Relaxed crystal structures

IrSiTe (P21/c), relaxed in HSEsol:
{"group": "P2_1/c", "cell": {"a": 6.268, "b": 6.224, "c": 6.299, "beta": 113.91}, "sites": [["Ir", "4e", 0.2869, 0.0139, 0.2948], ["Si", "4e", 0.3557, 0.352, 0.1687], ["Te", "4e", 0.1613, 0.619, 0.3606]]}

RhSiTe (P21/c), relaxed in HSEsol:
{"group": "P2_1/c", "cell": {"a": 6.285, "b": 6.208, "c": 6.274, "beta": 115.38}, "sites": [["Rh", "4e", 0.2867, 0.0131, 0.2902], ["Si", "4e", 0.357, 0.3517, 0.1663], ["Te", "4e", 0.1615, 0.6201, 0.3537]]}

Re3Si4Te3 (Im-3m), relaxed in HSEsol:
{"group": "Im-3m", "cell": {"a": 8.888}, "sites": [["Re", "12e", 0.3362, 0, 0], ["Te", "12d", 0.25, 0, 0.5], ["Si", "16f", 0.1588, 0.1588, 0.1588]]}

Ir2SiSb2Te (P21), relaxed in HSEsol:
{"group": "P2_1", "cell": {"a": 6.434, "b": 6.377, "c": 6.521, "beta": 114.99}, "sites": [["Ir", "2a", 0.2865, 0.008, 0.0334], ["Ir", "2a", 0.7243, 0.9901, 0.4431], ["Si", "2a", 0.3558, 0.3465, 0.9193], ["Te", "2a", 0.1595, 0.6161, 0.1176], ["Sb", "2a", 0.6552, 0.6311, 0.5726], ["Sb", "2a", 0.8482, 0.3602, 0.3751]]}

Rh2Si3Te3 (R-3), relaxed in HSEsol:
{"group": "R-3", "cell": {"a": 12.288, "c": 15.179}, "sites": [["Rh", "6c", 0, 0, 0.2391], ["Rh", "18f", 0.6648, 0.8379, 0.0906], ["Si", "18f", 0.8336, 0.002, 0.1627], ["Si", "18f", 0.9421, 0.2174, 0.556], ["Te", "18f", 0.9291, 0.2117, 0.0697], ["Te", "18f", 0.8388, 0.0251, 0.6662]]}

Rh2SiAs2Te (P21), relaxed in HSEsol:
{"group": "P2_1", "cell": {"a": 6.146, "b": 6.125, "c": 6.197, "beta": 115.09}, "sites": [["Rh", "2a", 0.2842, 0.008, 0.036], ["Rh", "2a", 0.7245, 0.995, 0.455], ["Si", "2a", 0.3531, 0.3506, 0.9218], ["Te", "2a", 0.1609, 0.6204, 0.1116], ["As", "2a", 0.6584, 0.6284, 0.5719], ["As", "2a", 0.8402, 0.3728, 0.3861]]}

Ir2Si3Te (P21), relaxed in HSEsol:
{"group": "P2_1", "cell": {"a": 6.252, "b": 6.207, "c": 6.253, "beta": 124.83}, "sites": [["Ir", "2a", 0.2615, 0.005, -0.0112], ["Ir", "2a", 0.7513, 1.0007, 0.4978], ["Si", "2a", 0.3402, 0.3418, 0.8869], ["Te", "2a", 0.1699, 0.6154, 0.0687], ["Si", "2a", 0.6618, 0.633, 0.5813], ["Si", "2a", 0.832, 0.371, 0.4266]]}

Ir2Si3S (P21), relaxed in HSEsol:
{"group": "P2_1", "cell": {"a": 6.006, "b": 6.011, "c": 5.995, "beta": 123.56}, "sites": [["Ir", "2a", 0.2462, 0.005, -0.0031], ["Ir", "2a", 0.753, 1.0016, 0.5054], ["Si", "2a", 0.3338, 0.3648, 0.9072], ["S", "2a", 0.1712, 0.6158, 0.0806], ["Si", "2a", 0.6652, 0.6344, 0.5773], ["Si", "2a", 0.8341, 0.3687, 0.4242]]}

Rh2SiP2Te (P21), relaxed in HSEsol:
{"group": "P2_1", "cell": {"a": 5.996, "b": 6.011, "c": 6.038, "beta": 114}, "sites": [["Rh", "2a", 0.2846, 0.008, 0.0417], ["Rh", "2a", 0.7235, 0.9947, 0.4577], ["Si", "2a", 0.3525, 0.3497, 0.9234], ["Te", "2a", 0.1594, 0.6206, 0.1113], ["P", "2a", 0.6592, 0.622, 0.568], ["P", "2a", 0.8338, 0.382, 0.3902]]}

Rh2SiAsPTe (P21), relaxed in HSEsol:
{"group": "P2_1", "cell": {"a": 6.076, "b": 6.06, "c": 6.105, "beta": 114.19}, "sites": [["Rh", "2a", 0.2852, 0.008, 0.0447], ["Rh", "2a", 0.7154, 0.9872, 0.4592], ["Si", "2a", 0.3543, 0.3481, 0.9218], ["Te", "2a", 0.1591, 0.6179, 0.1096], ["P", "2a", 0.6549, 0.6249, 0.5725], ["As", "2a", 0.8359, 0.376, 0.3914]]}

Rh2GeSiTe2 (P21), relaxed in HSEsol:
{"group": "P2_1", "cell": {"a": 6.327, "b": 6.257, "c": 6.344, "beta": 115.86}, "sites": [["Rh", "2a", 0.2865, 0.012, 0.0345], ["Rh", "2a", 0.7207, 0.9918, 0.4553], ["Si", "2a", 0.3557, 0.3525, 0.9164], ["Te", "2a", 0.1623, 0.6212, 0.1059], ["Ge", "2a", 0.6457, 0.651, 0.5841], ["Te", "2a", 0.8397, 0.3784, 0.3929]]}

RhSiTe (Pbca), relaxed in HSEsol:
{"group": "Pbca", "cell": {"a": 6.206, "b": 6.219, "c": 11.324}, "sites": [["Rh", "8c", 0.0085, 0.115, 0.1076], ["Si", "8c", 0.1533, 0.7303, 0.569], ["Te", "8c", 0.1138, 0.0039, 0.327]]}

RhSiTe (Pbca), relaxed in HSEsol:
{"group": "Pbca", "cell": {"a": 6.209, "b": 6.247, "c": 22.669}, "sites": [["Rh", "8c", 0.0091, 0.9004, 0.179], ["Rh", "8c", 0.9876, 0.6678, 0.0719], ["Si", "8c", 0.1526, 0.555, 0.1602], ["Si", "8c", 0.8503, 0.0133, 0.09], ["Te", "8c", 0.6147, 0.7882, 0.2114], ["Te", "8c", 0.381, 0.7835, 0.0403]]}

IrSiTe (Pbca), relaxed in HSEsol:
{"group": "Pbca", "cell": {"a": 6.227, "b": 6.216, "c": 11.443}, "sites": [["Ir", "8c", 0.0097, 0.1161, 0.1073], ["Si", "8c", 0.1525, 0.7315, 0.5688], ["Te", "8c", 0.1131, 0.0071, 0.326]]}
